Relaxed point defects in CaAl2O4 (P21/c)

Each is one defect in a periodic cell, named by the atoms that it adds and removes. Nearby atoms may have rearranged, and its site needn't be the most stable one. Unless it was free, the lattice is the bulk crystal's, which may come from another functional.

O in place of one Ca atom (Al32Ca15O65, charge +1, atomic moments summing to 0.9 μB), loosely relaxed in r2SCAN+rVV10:
112
Lattice="7.8878 -8.5753 -0.131 -7.8878 -8.5753 0.131 -7.1698 0 -10.0986" pbc="T T T"
O -5.708 -9.13 -9.766
O -3.496 -7.81 -9.825
O -5.212 -12.112 -9.717
O -4.894 -3.728 -9.733
O -13.377 -9.183 -9.594
O -6.034 -14.94 -9.358
O -11.24 -7.173 -9.36
O -5.944 -6.351 -9.363
Al -1.831 -7.84 -9.127
Al -9.632 -7.716 -8.919
Al -5.065 -7.749 -8.895
Al -9.072 -13.396 -8.755
Al -12.832 -7.664 -8.842
Ca -7.341 -1.726 -8.788
Al -5.862 -13.357 -8.657
Ca -7.356 -10.515 -8.737
Al -8.998 -4.778 -8.737
Al -5.814 -4.755 -8.656
Ca -3.645 -10.665 -8.477
Ca -11.5 -10.574 -8.487
O -7.413 -4.097 -8.436
O -1.586 -6.4 -8.165
O -7.485 -12.909 -8.132
O -1.751 -9.247 -8.058
O -2.149 -12.286 -7.956
O -9.534 -9.204 -7.985
O -10.036 -12.21 -7.916
O -9.06 -6.363 -7.947
O -4.57 -8.078 -7.261
O -12.492 -8.051 -7.152
O -5.611 -2.124 -7.151
O -5.037 -13.475 -7.1
O -5.648 -10.669 -7.113
O -5.166 -4.969 -7.026
O 0.62 -8.461 -6.946
O -7.231 -8.375 -6.709
Ca -3.163 -14.943 -6.627
Ca 0.316 -6.15 -6.565
Al -0.972 -9.062 -6.494
Al 2.212 -9.098 -6.536
Al -8.823 -9.044 -6.371
Ca -3.267 -6.381 -6.437
Al -1.843 -11.914 -6.254
Al -5.683 -9.081 -6.33
Al -1.843 -3.354 -6.335
Ca -7.456 -6.086 -6.203
Al -5.048 -12.004 -6.147
Al -5.058 -3.448 -6.14
O -3.447 -11.383 -5.784
O -8.61 -10.67 -5.751
O -0.752 -10.633 -5.779
O -3.433 -2.914 -5.749
O -1.297 -13.377 -5.455
O -1.357 -4.867 -5.539
O -1.67 -7.862 -5.428
O -9.671 -7.933 -5.331
O 2.436 -9.247 -4.791
O -5.795 -12.294 -4.569
O -5.427 -9.212 -4.616
O 1.465 -6.518 -4.585
O -5.818 -3.677 -4.566
O -3.691 -14.225 -4.53
O -3.73 -5.624 -4.326
O -6.387 -6.466 -4.188
Al -5.28 -13.876 -4.054
Al -2.104 -5.1 -3.956
Al -2.13 -13.718 -3.919
Ca 0.325 -11.015 -3.77
Al 1.622 -8.061 -3.839
Ca -7.609 -11.051 -3.678
Al -1.477 -8.022 -3.694
Al -5.316 -5.167 -3.741
Ca -3.92 -10.699 -3.619
Al -9.415 -8.053 -3.597
Ca -3.914 -2.211 -3.606
Al -6.256 -8.083 -3.546
O -7.84 -8.788 -3.253
O 0.114 -8.661 -3.254
O -1.448 -15.034 -3.042
O -2.194 -12.216 -2.982
O -1.964 -3.602 -3.046
O 5.29 -9.119 -2.94
O -1.562 -6.43 -2.944
O -2.532 -9.099 -2.83
O 2.728 -5.257 -2.331
O 2.189 -10.546 -2.096
O 2.273 -7.632 -2.104
O -4.936 -4.739 -2.066
O 0.342 -12.711 -1.993
O -5.805 -10.914 -2.025
O -5.472 -7.987 -1.973
O 3.311 -6.496 -1.938
O 0.315 -4.451 -1.73
Al -1.3 -12.323 -1.466
Al 1.899 -12.179 -1.373
Ca -3.599 -6.51 -1.434
Al -1.299 -3.825 -1.42
Al 5.785 -9.437 -1.304
Al 1.88 -3.855 -1.3
Ca -0.1 -15.128 -1.218
Ca -0.028 -6.716 -1.197
Al -2.233 -9.486 -1.136
Al -5.403 -9.471 -1.037
Al 2.577 -9.195 -1.024
O -1.128 -2.232 -0.763
O -1.138 -10.759 -0.717
O -3.796 -9.923 -0.533
O 4.171 -9.808 -0.511
O -1.769 -13.572 -0.367
O -1.699 -7.986 -0.375
O -2.082 -4.978 -0.367
O 6.444 -8.148 -0.34

O in place of one Al atom (Al31Ca16O65, charge +1), loosely relaxed in r2SCAN+rVV10:
112
Lattice="7.8878 -8.5753 -0.131 -7.8878 -8.5753 0.131 -7.1698 0 -10.0986" pbc="T T T"
O -4.916 -12.22 -9.742
O -13.654 -9.252 -9.727
O -5.563 -9.165 -9.725
O -5.046 -3.623 -9.713
O -3.378 -7.243 -9.536
O -5.779 -15.002 -9.408
O -11.432 -6.947 -9.363
O -6.053 -6.391 -9.358
Al -1.756 -7.722 -9.082
Al -4.961 -7.682 -8.951
Al -9.719 -7.791 -8.916
O -12.704 -7.409 -8.943
Al -9.063 -13.364 -8.751
Ca -7.337 -10.429 -8.757
Al -9.096 -4.798 -8.759
Al -5.726 -13.29 -8.665
Al -5.86 -4.788 -8.692
Ca -7.384 -1.874 -8.725
Ca -3.601 -10.551 -8.632
O -7.392 -12.862 -8.464
Ca -11.591 -10.536 -8.415
O -7.489 -4.243 -8.327
O -1.606 -9.201 -8.135
O -1.26 -6.367 -8.077
O -2.191 -12.239 -7.998
O -9.53 -9.242 -7.989
O -9.3 -6.384 -7.974
O -10.004 -12.195 -7.864
O -4.567 -8.119 -7.283
O -5.118 -13.567 -7.051
O -5.616 -10.741 -7.145
O -5.143 -4.984 -7.08
O -5.671 -2.153 -7.126
O -12.141 -8.305 -6.968
O 0.724 -8.367 -6.853
O -7.228 -8.442 -6.767
Ca -3.217 -6.395 -6.556
Ca -3.219 -14.946 -6.488
Al 2.257 -9.133 -6.487
Al -0.89 -9.01 -6.523
Al -5.663 -9.132 -6.377
Al -8.827 -9.048 -6.37
Ca 0.449 -6.08 -6.416
Al -1.845 -11.913 -6.303
Ca -7.455 -6.112 -6.344
Al -1.871 -3.332 -6.282
Al -5.084 -3.486 -6.15
Al -5.043 -12.051 -6.125
O -0.734 -10.633 -5.89
O -3.437 -11.494 -5.71
O -8.651 -10.641 -5.682
O -3.475 -2.929 -5.72
O -1.305 -13.41 -5.517
O -1.743 -7.906 -5.47
O -1.318 -4.837 -5.527
O -9.59 -7.874 -5.33
O 2.438 -9.292 -4.747
O -5.857 -12.319 -4.592
O -5.435 -9.279 -4.646
O -5.878 -3.754 -4.608
O -3.697 -14.197 -4.373
O 1.494 -6.51 -4.382
O -3.712 -5.693 -4.388
O -6.415 -6.516 -4.296
Al -2.099 -5.118 -3.982
Al -2.072 -13.683 -3.949
Al -5.3 -13.806 -3.798
Ca 0.269 -11.043 -3.832
Al -5.314 -5.241 -3.847
Al -1.528 -8.069 -3.742
Al 1.642 -8.119 -3.717
Ca -7.606 -11.048 -3.634
Ca -3.938 -10.806 -3.587
Al -9.396 -8.063 -3.601
Al -6.222 -8.109 -3.612
Ca -3.979 -2.242 -3.545
O 0.038 -8.749 -3.37
O -7.816 -8.722 -3.191
O -1.555 -15.042 -2.962
O -1.937 -12.183 -3.026
O 5.3 -9.117 -2.986
O -1.551 -6.463 -2.988
O -2.025 -3.632 -3.037
O -2.637 -9.07 -2.805
O -4.976 -4.867 -2.161
O 2.911 -4.877 -2.24
O 1.929 -10.794 -2.149
O 2.337 -7.933 -2.099
O -5.787 -10.764 -2.015
O -5.514 -7.881 -1.993
O 0.304 -4.362 -1.755
O 0.301 -13.061 -1.575
Ca -3.522 -6.522 -1.61
Ca 4.329 -6.542 -1.586
Ca 0.134 -15.432 -1.373
Al -1.309 -12.385 -1.372
Al 1.901 -12.376 -1.356
Al -1.326 -3.801 -1.416
Al 5.638 -9.487 -1.293
Ca 0.123 -6.713 -1.323
Al 1.908 -3.766 -1.344
Al 2.433 -9.426 -1.164
Al -2.272 -9.436 -1.12
Al -5.439 -9.353 -1.027
O -1.219 -10.757 -0.71
O 4.054 -9.91 -0.7
O -1.17 -2.207 -0.728
O 6.21 -7.986 -0.533
O -2.202 -13.498 -0.364
O -3.843 -9.601 -0.352
O -1.757 -7.904 -0.372
O -2.141 -4.964 -0.39

O in place of one Al atom (Al31Ca16O65, charge -1), loosely relaxed in r2SCAN+rVV10:
112
Lattice="7.8878 -8.5753 -0.131 -7.8878 -8.5753 0.131 -7.1698 0 -10.0986" pbc="T T T"
O -13.623 -9.247 -9.753
O -4.968 -12.062 -9.727
O -5.557 -9.116 -9.74
O -5.122 -3.625 -9.72
O -5.502 -14.761 -9.605
O -11.361 -7.392 -9.599
O -3.369 -7.199 -9.531
O -6.079 -6.387 -9.369
Al -1.741 -7.684 -9.087
Al -9.685 -7.743 -8.953
Al -4.956 -7.645 -8.96
Ca -7.246 -1.833 -8.852
Ca -7.316 -10.384 -8.797
Al -9.094 -13.293 -8.737
Al -5.748 -13.22 -8.692
O -12.42 -6.978 -8.688
Al -9.142 -4.766 -8.722
Al -5.904 -4.782 -8.686
Ca -3.59 -10.493 -8.625
O -7.424 -12.783 -8.462
Ca -11.675 -10.296 -8.447
O -7.528 -4.245 -8.301
O -9.45 -9.216 -8.053
O -1.587 -9.151 -8.131
O -1.248 -6.321 -8.09
O -2.236 -12.2 -7.966
O -9.355 -6.357 -7.956
O -10.079 -12.167 -7.842
O -4.544 -8.113 -7.3
O -5.597 -10.723 -7.152
O -5.165 -5.014 -7.086
O -5.696 -2.186 -7.11
O -5.19 -13.527 -7.048
O -11.966 -8.527 -6.782
O -7.21 -8.447 -6.8
O 0.786 -8.353 -6.83
Ca -3.212 -6.364 -6.573
Ca -3.343 -15.078 -6.506
Al 2.328 -9.16 -6.46
Al -0.835 -8.985 -6.537
Al -5.651 -9.119 -6.393
Al -8.834 -9.015 -6.401
Ca 0.452 -6.063 -6.412
Al -1.878 -11.889 -6.267
Ca -7.543 -6.132 -6.293
Al -1.927 -3.307 -6.27
Al -5.057 -12.032 -6.11
Al -5.113 -3.516 -6.15
O -0.785 -10.589 -5.855
O -8.733 -10.595 -5.666
O -3.463 -11.495 -5.639
O -3.515 -3.027 -5.62
O -1.293 -13.365 -5.493
O -1.671 -7.842 -5.493
O -1.324 -4.807 -5.517
O -9.454 -7.777 -5.328
O 2.326 -9.385 -4.694
O -5.424 -9.292 -4.672
O -5.897 -12.333 -4.595
O -5.939 -3.797 -4.619
O -3.698 -14.222 -4.352
O 1.511 -6.519 -4.391
O -3.737 -5.727 -4.398
O -6.418 -6.547 -4.292
Al -2.142 -5.106 -3.989
Al -2.065 -13.697 -3.949
Ca 0.29 -10.978 -3.852
Al -5.303 -13.803 -3.799
Al -1.519 -8.036 -3.759
Al -5.335 -5.258 -3.844
Al 1.644 -8.12 -3.712
Ca -7.656 -11.056 -3.627
Al -6.211 -8.144 -3.621
Al -9.352 -8.035 -3.597
Ca -3.974 -10.818 -3.487
Ca -4.003 -2.241 -3.525
O 0.036 -8.677 -3.29
O -7.802 -8.738 -3.168
O -1.933 -12.209 -3.005
O 5.312 -9.102 -3.015
O -1.58 -6.439 -2.988
O -2.068 -3.639 -3.022
O -1.529 -15.033 -2.933
O -2.596 -9.09 -2.873
O 2.885 -4.867 -2.24
O -4.968 -4.843 -2.168
O -5.905 -10.787 -2.077
O 1.92 -10.799 -2.143
O 2.374 -7.931 -2.11
O -5.456 -7.943 -2.046
O 0.256 -4.406 -1.75
Ca -3.555 -6.547 -1.589
Ca 4.354 -6.497 -1.59
O 0.321 -13.132 -1.515
Al -1.273 -12.41 -1.367
Al -1.365 -3.821 -1.405
Al 1.891 -12.38 -1.334
Al 5.636 -9.474 -1.315
Ca 0.11 -6.748 -1.344
Al 1.855 -3.759 -1.349
Ca 0.279 -15.565 -1.245
Al -2.254 -9.504 -1.183
Al 2.43 -9.424 -1.17
Al -5.454 -9.407 -1.022
O -1.102 -10.755 -0.778
O -1.206 -2.215 -0.763
O 4.054 -9.883 -0.711
O -3.825 -9.947 -0.593
O 6.208 -7.98 -0.538
O -1.762 -7.96 -0.424
O -2.197 -4.948 -0.354
O -2.24 -13.447 -0.345

O in place of one Al atom (Al31Ca16O65, charge -3), loosely relaxed in r2SCAN+rVV10:
112
Lattice="7.8878 -8.5753 -0.131 -7.8878 -8.5753 0.131 -7.1698 0 -10.0986" pbc="T T T"
O -5.123 -3.645 -9.759
O -5.029 -12.158 -9.734
O -5.495 -9.118 -9.689
O -3.365 -7.181 -9.51
O -11.299 -7.198 -9.422
O -6.048 -14.914 -9.333
O -13.554 -9.161 -9.303
O -6.08 -6.398 -9.302
Al -1.746 -7.707 -9.059
Al -9.703 -7.767 -8.985
Al -4.937 -7.635 -8.907
Ca -11.676 -10.598 -8.783
Al -12.872 -7.685 -8.794
Ca -7.272 -1.849 -8.777
Al -9.059 -13.325 -8.713
Al -5.86 -13.306 -8.708
Ca -7.297 -10.329 -8.74
Al -9.127 -4.795 -8.727
Al -5.897 -4.766 -8.708
Ca -3.632 -10.589 -8.643
O -7.466 -12.677 -8.337
O -7.52 -4.219 -8.306
O -1.657 -9.189 -8.108
O -1.227 -6.352 -8.073
O -9.616 -9.233 -8.015
O -9.222 -6.396 -7.972
O -2.263 -3.702 -7.973
O -2.256 -12.278 -7.934
O -4.601 -16.526 -7.184
O -4.584 -8.034 -7.234
O -5.114 -13.472 -7.111
O -5.554 -10.657 -7.127
O -5.153 -4.948 -7.109
O -5.602 -2.147 -7.044
O -7.268 -8.49 -6.848
O 0.661 -8.401 -6.751
Ca -3.209 -14.895 -6.555
Al 2.259 -9.095 -6.478
Al -0.943 -9.03 -6.489
Ca -3.232 -6.325 -6.503
Ca -7.447 -6.061 -6.487
Al -8.888 -9.043 -6.422
Ca 0.507 -6.063 -6.422
Al -5.682 -9.065 -6.345
Al -1.927 -3.358 -6.282
Al -1.915 -11.92 -6.237
Al -5.062 -12.012 -6.116
Al -5.093 -3.518 -6.066
O -0.786 -10.653 -5.862
O -8.711 -10.645 -5.759
O -3.475 -11.499 -5.585
O -3.478 -3.053 -5.564
O -1.334 -13.429 -5.516
O -1.796 -7.909 -5.458
O -1.337 -4.867 -5.526
O -9.659 -7.912 -5.334
O -6.003 -12.398 -4.694
O 2.511 -9.288 -4.737
O -6.387 -6.538 -4.682
O -5.495 -9.24 -4.621
O -5.913 -3.859 -4.538
O -3.733 -14.18 -4.405
O 1.504 -6.53 -4.381
O -3.712 -5.727 -4.34
Al -2.11 -5.129 -3.954
Al -2.111 -13.677 -3.949
Al -5.334 -13.783 -3.819
Ca 0.266 -11.072 -3.816
Ca -7.646 -10.959 -3.676
Al -1.507 -8.055 -3.738
Al 1.684 -8.135 -3.725
Al -6.269 -7.976 -3.675
Al -5.351 -5.441 -3.683
Al -9.439 -8.058 -3.602
O 0.072 -8.738 -3.405
Ca -4.02 -2.422 -3.426
Ca -4.104 -10.722 -3.313
O -7.83 -8.604 -3.192
O -1.891 -12.207 -3.016
O -1.526 -6.464 -2.964
O -1.939 -3.643 -3.024
O -1.641 -15.046 -2.949
O -2.572 -0.608 -2.858
O -2.55 -9.091 -2.825
O -5.614 -7.001 -2.371
O 2.888 -4.866 -2.262
O -6.056 -10.848 -2.223
O -4.752 -4.549 -2.186
O 1.887 -10.709 -2.13
O 2.361 -7.901 -2.09
O 0.378 -13.071 -1.714
Ca 4.339 -6.455 -1.554
O 0.278 -4.514 -1.6
Ca -3.58 -6.556 -1.47
Al -1.219 -12.365 -1.381
Al 1.926 -12.314 -1.369
Al -1.31 -3.842 -1.379
Al 1.849 -3.696 -1.409
Ca 0.193 -15.443 -1.3
Al 5.641 -9.507 -1.288
Ca 0.142 -6.772 -1.31
Al -2.17 -9.554 -1.161
Al 2.445 -9.383 -1.148
O -3.535 -10.902 -0.961
O -0.909 -10.738 -0.772
O 4.049 -9.914 -0.693
O -1.206 -2.239 -0.695
O -3.849 -9.456 -0.503
O 6.179 -8.005 -0.52
O -2.085 -13.487 -0.345
O -1.58 -8.042 -0.349
O -2.203 -4.937 -0.344

O in place of one Al atom (Al31Ca16O65, charge -5), loosely relaxed in r2SCAN+rVV10:
112
Lattice="7.8878 -8.5753 -0.131 -7.8878 -8.5753 0.131 -7.1698 0 -10.0986" pbc="T T T"
O -13.574 -9.281 -9.801
O -4.852 -3.703 -9.843
O -5.435 -9.083 -9.723
O -5.401 -11.904 -9.65
O -3.141 -7.279 -9.535
O -5.854 -6.361 -9.453
Al -1.29 -7.417 -9.052
Ca -7.173 -10.491 -8.961
Al -4.742 -7.634 -8.998
O -11.006 -7.252 -9.038
Al -6.173 -13.601 -8.913
Al -9.355 -7.69 -8.918
O -7.304 -15.205 -8.841
Al -5.725 -4.748 -8.771
Ca -7.252 -1.735 -8.788
Al -9.268 -13.123 -8.669
Ca -3.706 -10.65 -8.668
Al -8.896 -4.763 -8.739
O -7.321 -4.058 -8.539
O -7.615 -12.634 -8.355
Ca -11.552 -9.926 -8.363
O -1.335 -8.998 -8.145
O -2.086 -12.246 -8.025
O -9.198 -9.18 -7.998
O -8.768 -6.326 -7.959
O -1.607 -6.059 -7.894
O -10.211 -11.937 -7.781
O -5.313 -13.625 -7.279
O -4.484 -8.151 -7.318
O -5.671 -10.682 -7.119
O -5.108 -4.994 -7.122
O -5.657 -2.168 -7.093
Ca -3.353 -15.109 -6.92
O -12.061 -8.488 -6.658
Ca 0.409 -6.087 -6.59
Al -0.854 -9.008 -6.459
O 0.777 -8.411 -6.543
O -7.102 -8.312 -6.528
Ca -3.264 -6.439 -6.483
Al -5.585 -9.107 -6.356
Al -5.162 -12.155 -6.302
Al -1.89 -11.93 -6.304
Al 2.315 -9.21 -6.308
Al -8.701 -8.984 -6.328
Al -5.059 -3.511 -6.157
Al -1.944 -3.256 -6.205
Ca -7.408 -6.054 -6.116
O -3.541 -11.556 -5.882
O -0.861 -10.622 -5.804
O -8.728 -10.562 -5.581
O -1.261 -13.34 -5.473
O -3.522 -3.011 -5.49
O -1.762 -7.916 -5.43
O -1.285 -4.733 -5.437
O -9.466 -7.777 -5.321
O -3.775 -14.198 -4.713
O -5.937 -12.401 -4.724
O -6.011 -3.897 -4.728
O 2.343 -9.514 -4.572
O -5.289 -9.221 -4.638
O 1.482 -6.602 -4.402
O -3.715 -5.67 -4.414
O -6.343 -6.543 -4.158
Al -2.208 -13.773 -4.053
Al -5.306 -13.882 -3.955
Al -2.12 -5.126 -3.929
Al -5.288 -5.219 -3.8
Ca 0.288 -11.119 -3.732
Ca -3.945 -10.834 -3.687
Al 1.633 -8.191 -3.692
Al -1.54 -8.056 -3.697
Ca -7.673 -11.141 -3.637
Al -6.173 -8.155 -3.558
Al -9.37 -8.092 -3.591
O 0.023 -8.718 -3.26
Ca -4.032 -2.391 -3.328
O -7.777 -8.791 -3.223
O -2.26 -12.31 -3.051
O -1.753 -15.089 -3.003
O -1.529 -6.458 -2.972
O -1.979 -3.65 -2.974
O -2.583 -9.185 -2.878
O -2.538 -0.652 -2.885
O 2.911 -4.997 -2.391
O -4.848 -4.579 -2.243
O -5.765 -10.871 -2.139
O 1.872 -10.836 -2.085
O 2.404 -7.988 -2.101
O 0.182 -12.881 -2.043
O -5.407 -8.031 -1.984
O 0.341 -4.412 -1.746
Al -1.406 -12.438 -1.49
Ca 4.398 -6.548 -1.521
Ca 0.187 -6.783 -1.377
Al 1.99 -3.858 -1.432
Al -1.276 -3.834 -1.37
Al 5.634 -9.526 -1.294
Al 1.743 -12.546 -1.25
Al -2.211 -9.475 -1.176
Al 2.449 -9.495 -1.165
Al -5.36 -9.531 -1.041
O -1.165 -10.816 -0.859
Ca -4.029 -6.34 -0.921
Ca 0.484 -15.917 -0.78
O 4.065 -10.059 -0.749
O -1.138 -2.22 -0.735
O 6.206 -8.025 -0.626
O -3.752 -9.849 -0.486
O -1.48 -8.054 -0.397
O 1.812 -14.192 -0.303
O -2.283 -13.4 -0.309
O -2.121 -4.95 -0.333

O in place of one Al atom (Al31Ca16O65, charge -2, atomic moments summing to 0.9 μB), loosely relaxed in r2SCAN+rVV10:
112
Lattice="7.8878 -8.5753 -0.131 -7.8878 -8.5753 0.131 -7.1698 0 -10.0986" pbc="T T T"
O -5.051 -12.158 -9.722
O -5.534 -9.113 -9.685
O -5.131 -3.577 -9.695
O -11.278 -7.324 -9.492
O -3.386 -7.184 -9.531
O -6.012 -14.94 -9.348
O -13.509 -9.206 -9.348
O -6.081 -6.36 -9.303
Al -1.771 -7.696 -9.056
Al -9.682 -7.759 -8.953
Al -4.957 -7.625 -8.921
Ca -7.305 -10.375 -8.755
Al -12.857 -7.723 -8.821
Ca -7.261 -1.847 -8.783
Al -9.085 -13.321 -8.722
Al -5.866 -13.332 -8.714
Al -9.095 -4.781 -8.739
Al -5.879 -4.743 -8.673
Ca -3.646 -10.567 -8.639
Ca -11.726 -10.546 -8.494
O -7.475 -12.712 -8.347
O -7.505 -4.214 -8.261
O -1.683 -9.176 -8.104
O -1.266 -6.339 -8.065
O -2.242 -12.251 -7.999
O -9.629 -9.227 -7.987
O -9.251 -6.373 -7.974
O -2.245 -3.667 -7.961
O -4.597 -8.034 -7.251
O -5.143 -13.507 -7.103
O -5.593 -10.667 -7.136
O -12.475 -8.019 -7.078
O -5.133 -4.936 -7.084
O -5.643 -2.142 -6.995
O -7.28 -8.481 -6.863
O 0.639 -8.381 -6.755
Ca -3.228 -14.928 -6.527
Al -0.964 -9.026 -6.491
Ca -3.251 -6.336 -6.488
Ca -7.46 -6.071 -6.481
Al -8.878 -9.053 -6.399
Al -5.699 -9.065 -6.372
Al 2.222 -9.083 -6.444
Ca 0.478 -6.057 -6.431
Al -1.898 -11.926 -6.298
Al -1.915 -3.349 -6.262
Al -5.077 -12.028 -6.148
Al -5.098 -3.516 -6.031
O -0.795 -10.65 -5.869
O -3.473 -11.494 -5.687
O -8.686 -10.648 -5.716
O -1.358 -13.444 -5.565
O -3.479 -3.003 -5.577
O -1.342 -4.861 -5.514
O -1.825 -7.924 -5.439
O -9.649 -7.914 -5.322
O -5.941 -12.356 -4.659
O 2.458 -9.27 -4.708
O -6.408 -6.519 -4.664
O -5.482 -9.219 -4.649
O -5.906 -3.85 -4.506
O -3.732 -14.186 -4.389
O 1.472 -6.507 -4.365
O -3.719 -5.706 -4.327
Al -2.093 -13.693 -3.981
Al -2.121 -5.099 -3.946
Al -5.332 -13.782 -3.797
Ca 0.279 -11.062 -3.84
Al 1.632 -8.114 -3.697
Al -6.258 -7.969 -3.682
Al -1.538 -8.023 -3.722
Al -5.359 -5.434 -3.663
Ca -7.593 -10.982 -3.645
Ca -4.015 -10.692 -3.554
Al -9.414 -8.062 -3.592
O 0.02 -8.732 -3.363
Ca -4.026 -2.391 -3.406
O -7.806 -8.636 -3.181
O -1.86 -12.205 -3.074
O -1.602 -15.039 -2.96
O 5.307 -9.148 -2.975
O -1.535 -6.433 -2.95
O -1.943 -3.61 -3.024
O -2.618 -9.034 -2.775
O -5.588 -7.008 -2.373
O -5.876 -10.763 -2.216
O 2.887 -4.894 -2.235
O -4.75 -4.534 -2.164
O 1.851 -10.703 -2.118
O 2.318 -7.883 -2.074
O 0.385 -13.103 -1.712
O 0.356 -4.333 -1.687
Ca 4.344 -6.492 -1.578
Ca -3.577 -6.477 -1.464
Al -1.222 -12.424 -1.429
Al 1.912 -12.307 -1.359
Al -1.272 -3.786 -1.397
Al 1.99 -3.629 -1.357
Ca 0.211 -15.466 -1.303
Al 5.617 -9.484 -1.275
Ca 0.154 -6.626 -1.312
O -3.891 -11.216 -1.191
Al -2.053 -9.486 -1.188
Al 2.411 -9.371 -1.142
O -0.978 -10.794 -0.815
O 4.021 -9.905 -0.703
O -1.214 -2.203 -0.683
O 6.173 -7.988 -0.511
O -2.116 -13.484 -0.357
O -3.595 -10.067 -0.413
O -2.071 -4.962 -0.368
O -1.571 -8.038 -0.325

O in place of one Al atom (Al31Ca16O65, charge -4, atomic moments summing to 0.9 μB), loosely relaxed in r2SCAN+rVV10:
112
Lattice="7.8878 -8.5753 -0.131 -7.8878 -8.5753 0.131 -7.1698 0 -10.0986" pbc="T T T"
O -5.147 -3.636 -9.778
O -5.074 -12.155 -9.75
O -5.435 -9.131 -9.665
O -3.334 -7.192 -9.499
O -6.122 -14.906 -9.327
O -13.492 -9.141 -9.322
O -6.015 -6.39 -9.332
O -11.318 -6.91 -9.245
Al -9.765 -7.847 -9.056
Ca -11.583 -10.589 -9.006
Al -1.722 -7.726 -9.045
Al -4.905 -7.64 -8.895
Ca -7.286 -10.266 -8.785
Al -12.884 -7.64 -8.785
Ca -7.188 -1.877 -8.834
Al -9.06 -13.336 -8.707
Al -5.895 -13.294 -8.71
Ca -3.623 -10.645 -8.655
Al -9.12 -4.873 -8.743
Al -5.883 -4.771 -8.708
O -7.49 -12.643 -8.327
O -7.518 -4.248 -8.334
O -1.662 -9.213 -8.101
O -1.21 -6.365 -8.061
O -9.622 -9.269 -7.99
O -9.151 -6.48 -8.003
O -2.288 -3.731 -7.971
O -2.258 -12.358 -7.937
O -4.65 -16.502 -7.171
O -4.595 -8.01 -7.209
O -5.142 -13.468 -7.12
O -5.537 -10.654 -7.122
O -5.159 -4.952 -7.105
O -5.636 -2.152 -7.04
O -7.262 -8.516 -6.824
Ca -3.189 -14.897 -6.66
O 0.643 -8.411 -6.734
Al -0.952 -9.062 -6.476
Al 2.247 -9.103 -6.476
Ca -3.228 -6.318 -6.488
Ca -7.441 -6.099 -6.496
Al -8.889 -9.058 -6.415
Ca 0.517 -6.076 -6.42
Al -5.671 -9.073 -6.325
Al -1.946 -3.358 -6.284
Al -1.907 -11.954 -6.248
Al -5.063 -12.019 -6.114
Al -5.11 -3.515 -6.069
O -0.794 -10.683 -5.848
O -8.73 -10.656 -5.721
O -3.468 -11.521 -5.601
O -3.495 -3.07 -5.554
O -1.323 -13.463 -5.531
O -1.823 -7.938 -5.453
O -1.358 -4.878 -5.528
O -9.671 -7.918 -5.345
O -6.007 -12.419 -4.695
O 2.53 -9.289 -4.74
O -6.394 -6.56 -4.675
O -5.494 -9.257 -4.597
O -3.745 -14.202 -4.461
O -5.931 -3.868 -4.54
O 1.489 -6.551 -4.374
O -3.729 -5.738 -4.314
Al -2.131 -13.701 -3.98
Al -2.124 -5.13 -3.948
Al -5.331 -13.813 -3.84
Ca 0.211 -11.114 -3.753
Ca -7.597 -10.963 -3.662
Al 1.673 -8.162 -3.727
Al -1.518 -8.052 -3.729
Al -6.283 -7.992 -3.656
Al -5.377 -5.445 -3.678
Al -9.456 -8.076 -3.618
O 0.057 -8.762 -3.44
Ca -4.039 -2.432 -3.422
Ca -4.016 -10.749 -3.259
O -7.85 -8.632 -3.205
O -1.946 -12.211 -3.078
O -1.672 -15.064 -2.966
O -1.51 -6.454 -2.972
O -1.969 -3.642 -3.025
O -2.593 -0.606 -2.856
O -2.59 -9.013 -2.772
O -5.67 -7.002 -2.343
O 2.881 -4.914 -2.274
O -5.982 -10.854 -2.198
O -4.83 -4.563 -2.169
O 1.902 -10.696 -2.148
O 2.355 -7.916 -2.091
O 0.253 -12.966 -1.746
O 0.277 -4.497 -1.657
Ca 4.344 -6.478 -1.544
Al 1.837 -12.297 -1.381
Al -1.423 -12.212 -1.359
Ca -3.63 -6.592 -1.443
Al -1.315 -3.848 -1.395
Al 1.857 -3.729 -1.43
Ca 0.107 -15.307 -1.312
Al 5.65 -9.515 -1.296
Ca 0.165 -6.771 -1.32
Al -2.188 -9.514 -1.102
Al 2.46 -9.392 -1.144
O -3.236 -11.052 -0.982
O -0.791 -10.637 -0.827
O 4.065 -9.933 -0.693
O -1.181 -2.241 -0.723
O 6.192 -8.02 -0.515
O -2.196 -4.947 -0.366
O -2.065 -13.526 -0.34
O -3.692 -8.912 -0.252
O -1.402 -8.03 -0.285
